Relaxed structures from a DFT study of Mg in place of Zn at the 180° domain wall on (21-30) in wurtzite ZnO

They can include metastable forms and reference structures, such as a clean host or a free molecule. Learned potentials proposed many of the starting structures, and made any amorphous part.

The defect with the wall at one place (MgO108Zn107), relaxed in r2SCAN+rVV10:
216
Lattice="10.3901 0 0 0 8.5351 0 -0.0003 3.0373 28.6637" pbc="T T T"
O 2.864 0.241 0.39
O 8.059 0.241 0.39
Zn 4.893 0.257 0.401
Zn 10.088 0.257 0.401
Zn 2.295 2.049 0.76
Zn 7.49 2.049 0.76
O 0.266 2.068 0.755
O 5.461 2.068 0.755
O 2.861 5.735 1.462
Zn 4.887 5.742 1.478
O 8.056 5.735 1.462
Zn 10.082 5.742 1.478
O 0.286 7.566 1.799
Zn 2.26 7.557 1.785
O 5.481 7.566 1.799
Zn 7.455 7.557 1.785
O 2.881 2.685 2.505
Zn 4.853 2.687 2.5
O 8.076 2.685 2.505
Zn 10.048 2.687 2.499
O 0.284 4.512 2.862
Zn 2.257 4.513 2.851
O 5.479 4.512 2.862
Zn 7.452 4.513 2.852
O 2.877 8.172 3.554
Zn 4.848 8.177 3.561
O 8.072 8.172 3.555
Zn 10.043 8.177 3.561
O 0.28 1.468 3.912
Zn 2.252 1.463 3.913
O 5.475 1.468 3.913
Zn 7.447 1.463 3.913
O 2.877 5.122 4.616
Zn 4.848 5.124 4.622
O 8.072 5.121 4.617
Zn 10.043 5.124 4.622
O 0.28 6.954 4.964
Zn 2.253 6.952 4.961
O 5.475 6.954 4.964
Zn 7.449 6.952 4.962
O 2.877 2.074 5.671
Zn 4.85 2.075 5.673
O 8.072 2.074 5.672
Zn 10.045 2.075 5.673
O 0.28 3.904 6.025
Zn 2.252 3.903 6.023
O 5.475 3.904 6.026
Zn 7.447 3.903 6.024
O 2.877 7.561 6.723
Zn 4.85 7.562 6.726
O 8.072 7.561 6.724
Zn 10.045 7.561 6.726
O 0.28 0.855 7.079
Zn 2.253 0.854 7.078
O 5.475 0.855 7.08
Zn 7.447 0.854 7.08
O 2.878 4.514 7.782
Zn 4.85 4.514 7.785
O 8.072 4.513 7.784
Zn 10.044 4.514 7.784
O 0.28 6.343 8.135
Zn 2.252 6.343 8.132
O 5.475 6.343 8.134
Zn 7.447 6.343 8.134
O 2.877 1.463 8.839
Zn 4.85 1.464 8.841
O 8.072 1.463 8.84
Zn 10.045 1.463 8.839
O 0.28 3.293 9.188
Zn 2.252 3.293 9.186
O 5.475 3.293 9.191
Zn 7.447 3.293 9.191
O 2.877 6.951 9.893
Zn 4.85 6.953 9.895
O 8.072 6.952 9.894
Zn 10.044 6.951 9.896
O 0.28 8.78 10.248
Zn 2.253 8.778 10.247
Zn 7.447 8.781 10.25
O 5.474 8.781 10.251
O 2.877 3.904 10.946
Zn 10.046 3.899 10.948
Zn 4.849 3.904 10.95
O 8.072 3.902 10.95
O 0.277 5.732 11.305
Zn 2.25 5.732 11.301
O 5.475 5.733 11.303
Zn 7.448 5.732 11.302
O 2.877 9.388 12.008
Zn 4.851 9.39 12.013
O 8.071 9.39 12.011
Zn 10.047 9.394 12.007
Zn 2.244 2.68 12.342
O 0.274 2.688 12.364
O 5.471 2.687 12.36
Zn 7.44 2.686 12.359
O 2.877 6.341 13.06
Zn 4.848 6.345 13.06
O 8.072 6.337 13.063
Zn 10.046 6.35 13.067
O 0.277 8.176 13.421
Zn 2.248 8.167 13.413
O 5.476 8.169 13.419
Zn 7.447 8.164 13.414
O 2.864 3.296 14.11
Zn 4.838 3.295 14.122
O 8.093 3.295 14.112
Mg 10.055 3.295 14.123
O 0.278 5.117 14.468
Zn 2.249 5.129 14.476
O 5.474 5.12 14.468
Zn 7.444 5.113 14.473
O 2.883 8.773 15.175
Zn 4.857 8.784 15.188
O 8.077 8.778 15.176
Zn 10.054 8.789 15.197
O 0.261 2.077 15.509
Zn 2.287 2.06 15.501
O 5.452 2.074 15.509
Zn 7.475 2.069 15.488
O 2.864 5.74 16.22
O 8.056 5.738 16.217
Zn 4.893 5.757 16.215
Zn 10.087 5.761 16.212
Zn 7.49 7.55 16.571
O 0.266 7.566 16.587
Zn 2.296 7.551 16.576
O 5.461 7.565 16.584
Zn 0.302 2.684 17.372
O 2.333 2.674 17.366
Zn 5.495 2.69 17.374
O 7.523 2.675 17.359
Zn 2.9 4.483 17.73
O 4.928 4.502 17.725
Zn 8.095 4.483 17.728
O 10.124 4.5 17.721
O 2.333 8.169 18.437
O 7.529 8.168 18.434
Zn 0.307 8.175 18.454
Zn 5.503 8.175 18.451
Zn 2.936 9.99 18.761
O 4.91 9.999 18.772
Zn 8.128 9.991 18.755
O 10.102 9.999 18.774
Zn 0.341 5.119 19.466
O 2.313 5.119 19.475
Zn 5.538 5.121 19.469
O 7.509 5.118 19.474
Zn 2.938 6.946 19.825
O 4.911 6.945 19.835
Zn 8.133 6.946 19.824
O 10.106 6.943 19.836
Zn 0.346 10.61 20.535
O 2.317 10.605 20.53
Zn 5.542 10.61 20.535
O 7.513 10.604 20.527
Zn 2.943 3.896 20.881
O 4.914 3.901 20.882
Zn 8.138 3.896 20.88
O 10.11 3.902 20.881
Zn 0.346 7.557 21.595
O 2.317 7.554 21.59
Zn 5.542 7.557 21.595
O 7.512 7.554 21.589
Zn 2.941 9.384 21.936
O 4.915 9.387 21.939
Zn 8.136 9.384 21.934
O 10.11 9.386 21.939
Zn 0.345 4.508 22.641
O 2.317 4.507 22.64
Zn 5.54 4.508 22.641
O 7.512 4.507 22.639
Zn 2.943 6.335 22.996
O 4.915 6.336 22.998
Zn 8.138 6.335 22.995
O 10.11 6.335 22.998
Zn 0.344 9.993 23.703
O 2.317 9.991 23.7
Zn 5.539 9.993 23.703
O 7.512 9.991 23.698
Zn 2.944 3.285 24.043
O 4.915 3.289 24.048
Zn 8.139 3.285 24.042
O 10.11 3.289 24.048
Zn 0.346 6.947 24.757
O 2.317 6.941 24.756
Zn 5.541 6.947 24.756
O 7.512 6.941 24.756
Zn 2.944 8.768 25.103
O 4.915 8.773 25.11
Zn 8.139 8.768 25.103
O 10.11 8.773 25.11
Zn 0.341 3.897 25.813
O 2.313 3.898 25.802
Zn 5.536 3.897 25.813
O 7.509 3.898 25.802
Zn 2.94 5.722 26.168
O 4.912 5.724 26.163
Zn 8.135 5.722 26.168
O 10.106 5.724 26.163
Zn 0.337 9.388 26.88
O 2.311 9.379 26.866
Zn 5.532 9.388 26.88
O 7.507 9.379 26.866
Zn 2.905 11.203 27.187
O 4.931 11.21 27.203
Zn 8.1 11.203 27.186
O 10.127 11.21 27.203
O 2.331 6.342 27.912
O 7.526 6.341 27.912
Zn 0.303 6.36 27.908
Zn 5.498 6.36 27.908
Zn 2.9 8.153 28.264
O 4.929 8.169 28.275
Zn 8.095 8.153 28.263
O 10.123 8.168 28.275

The defect with the wall at one place (MgO108Zn107), relaxed in r2SCAN+rVV10:
216
Lattice="10.3901 0 0 0 8.5351 0 -0.0003 3.0373 28.6637" pbc="T T T"
O 2.863 0.241 0.39
O 8.059 0.241 0.39
Zn 4.892 0.257 0.402
Zn 10.087 0.257 0.402
Zn 2.294 2.05 0.757
Zn 7.489 2.05 0.757
O 0.265 2.068 0.753
O 5.46 2.068 0.753
O 2.86 5.735 1.462
Zn 4.886 5.742 1.479
O 8.055 5.735 1.462
Zn 10.081 5.742 1.478
O 0.285 7.566 1.799
Zn 2.259 7.557 1.785
O 5.48 7.566 1.799
Zn 7.454 7.557 1.785
O 2.88 2.685 2.503
Zn 4.852 2.687 2.497
O 8.075 2.685 2.503
Zn 10.047 2.688 2.497
O 0.283 4.511 2.862
Zn 2.256 4.513 2.851
O 5.478 4.511 2.862
Zn 7.45 4.513 2.852
O 2.876 8.172 3.554
Zn 4.847 8.177 3.561
O 8.071 8.172 3.555
Zn 10.042 8.177 3.561
O 0.279 1.469 3.91
Zn 2.251 1.463 3.91
O 5.474 1.469 3.91
Zn 7.446 1.463 3.911
O 2.877 5.121 4.616
Zn 4.847 5.124 4.622
O 8.071 5.121 4.617
Zn 10.042 5.124 4.621
O 0.279 6.953 4.963
Zn 2.253 6.952 4.961
O 5.474 6.953 4.964
Zn 7.448 6.952 4.961
O 2.877 2.075 5.669
Zn 4.849 2.075 5.67
O 8.072 2.075 5.67
Zn 10.044 2.076 5.67
O 0.279 3.904 6.025
Zn 2.252 3.903 6.023
O 5.474 3.904 6.026
Zn 7.447 3.903 6.024
O 2.877 7.56 6.723
Zn 4.849 7.561 6.726
O 8.072 7.561 6.724
Zn 10.044 7.561 6.725
O 0.28 0.855 7.076
Zn 2.252 0.854 7.075
O 5.474 0.855 7.078
Zn 7.447 0.854 7.077
O 2.878 4.513 7.782
Zn 4.85 4.513 7.786
O 8.071 4.513 7.784
Zn 10.043 4.514 7.784
O 0.279 6.343 8.134
Zn 2.252 6.342 8.133
O 5.474 6.343 8.135
Zn 7.447 6.343 8.134
O 2.877 1.465 8.835
Zn 4.85 1.465 8.838
O 8.072 1.465 8.836
Zn 10.044 1.465 8.835
O 0.28 3.293 9.189
Zn 2.253 3.293 9.189
O 5.474 3.294 9.193
Zn 7.447 3.294 9.193
O 2.877 6.949 9.894
Zn 10.045 6.949 9.896
Zn 4.85 6.951 9.896
O 8.072 6.951 9.895
O 0.28 8.78 10.242
Zn 2.252 8.779 10.241
O 5.475 8.781 10.245
Zn 7.447 8.781 10.245
O 2.877 3.905 10.949
Zn 10.047 3.9 10.949
Zn 4.85 3.905 10.953
O 8.072 3.902 10.953
O 0.277 5.733 11.308
Zn 2.25 5.733 11.303
O 5.475 5.734 11.306
Zn 7.449 5.733 11.305
O 2.878 9.389 12.001
Zn 4.851 9.39 12.005
O 8.071 9.392 12.004
Zn 10.046 9.395 11.998
Zn 2.248 2.681 12.349
O 0.275 2.687 12.364
O 5.471 2.685 12.363
Zn 7.442 2.686 12.366
O 2.877 6.343 13.065
Zn 4.851 6.342 13.068
O 8.072 6.339 13.068
Zn 10.048 6.348 13.074
O 0.278 8.179 13.414
Zn 2.249 8.172 13.407
O 5.476 8.172 13.413
Zn 7.447 8.169 13.408
O 2.86 3.29 14.119
Zn 4.833 3.295 14.119
O 8.091 3.29 14.119
Mg 10.054 3.295 14.119
O 0.274 5.117 14.473
Zn 2.244 5.126 14.47
O 5.47 5.118 14.474
Zn 7.44 5.108 14.467
O 2.881 8.78 15.168
Zn 4.854 8.781 15.178
O 8.076 8.784 15.168
Zn 10.051 8.784 15.185
O 0.279 2.079 15.523
Zn 2.251 2.065 15.54
O 5.474 2.076 15.524
Zn 7.445 2.076 15.527
O 2.883 5.727 16.233
Zn 4.858 5.735 16.245
O 8.077 5.726 16.229
Zn 10.054 5.739 16.241
Zn 7.484 7.551 16.55
O 0.264 7.559 16.571
Zn 2.291 7.552 16.554
O 5.457 7.558 16.567
O 2.863 2.689 17.28
Zn 4.892 2.708 17.273
O 8.058 2.689 17.276
Zn 10.091 2.701 17.274
O 0.264 4.516 17.639
Zn 2.293 4.501 17.628
O 5.462 4.516 17.64
Zn 7.493 4.501 17.628
Zn 0.302 8.177 18.433
O 2.331 8.162 18.42
Zn 5.498 8.177 18.43
O 7.526 8.161 18.417
Zn 2.902 9.969 18.791
O 4.93 9.988 18.784
Zn 8.093 9.97 18.787
O 10.123 9.988 18.787
Zn 0.306 5.127 19.505
O 2.333 5.121 19.49
Zn 5.504 5.127 19.506
O 7.53 5.12 19.49
Zn 2.935 6.942 19.815
Zn 8.13 6.943 19.813
O 4.909 6.951 19.827
O 10.104 6.951 19.829
Zn 0.342 10.607 20.531
O 2.314 10.604 20.536
Zn 5.538 10.607 20.53
O 7.509 10.604 20.534
Zn 2.938 3.898 20.878
O 4.911 3.896 20.889
Zn 8.134 3.897 20.878
O 10.106 3.896 20.89
Zn 0.347 7.562 21.59
O 2.318 7.557 21.583
Zn 5.542 7.563 21.589
O 7.513 7.557 21.583
Zn 2.943 9.382 21.944
O 4.915 9.389 21.944
Zn 8.139 9.382 21.942
O 10.11 9.388 21.944
Zn 0.347 4.508 22.649
O 2.318 4.506 22.643
Zn 5.542 4.508 22.649
O 7.512 4.506 22.643
Zn 2.942 6.336 22.989
O 4.915 6.338 22.992
Zn 8.137 6.336 22.988
O 10.11 6.338 22.992
Zn 0.344 9.994 23.706
O 2.317 9.992 23.703
Zn 5.54 9.994 23.706
O 7.513 9.992 23.703
Zn 2.945 3.286 24.045
Zn 8.14 3.286 24.045
O 4.915 3.289 24.051
O 10.11 3.289 24.051
Zn 0.346 6.947 24.752
O 2.317 6.941 24.751
Zn 5.541 6.947 24.752
O 7.512 6.941 24.751
Zn 2.945 8.767 25.105
O 4.915 8.772 25.111
Zn 8.14 8.767 25.104
O 10.11 8.772 25.112
Zn 0.341 3.898 25.816
O 2.313 3.899 25.805
Zn 5.536 3.897 25.816
O 7.508 3.898 25.805
Zn 2.94 5.723 26.165
O 4.911 5.726 26.159
Zn 8.134 5.723 26.165
O 10.106 5.726 26.16
Zn 0.337 9.387 26.881
O 2.311 9.378 26.867
Zn 5.532 9.387 26.88
O 7.506 9.378 26.866
Zn 2.905 11.203 27.187
O 4.931 11.209 27.204
Zn 8.1 11.203 27.187
O 10.126 11.209 27.204
O 2.331 6.342 27.91
O 7.526 6.342 27.91
Zn 0.302 6.361 27.905
Zn 5.497 6.361 27.905
Zn 2.899 8.153 28.264
O 4.928 8.168 28.276
Zn 8.094 8.153 28.264
O 10.123 8.168 28.276
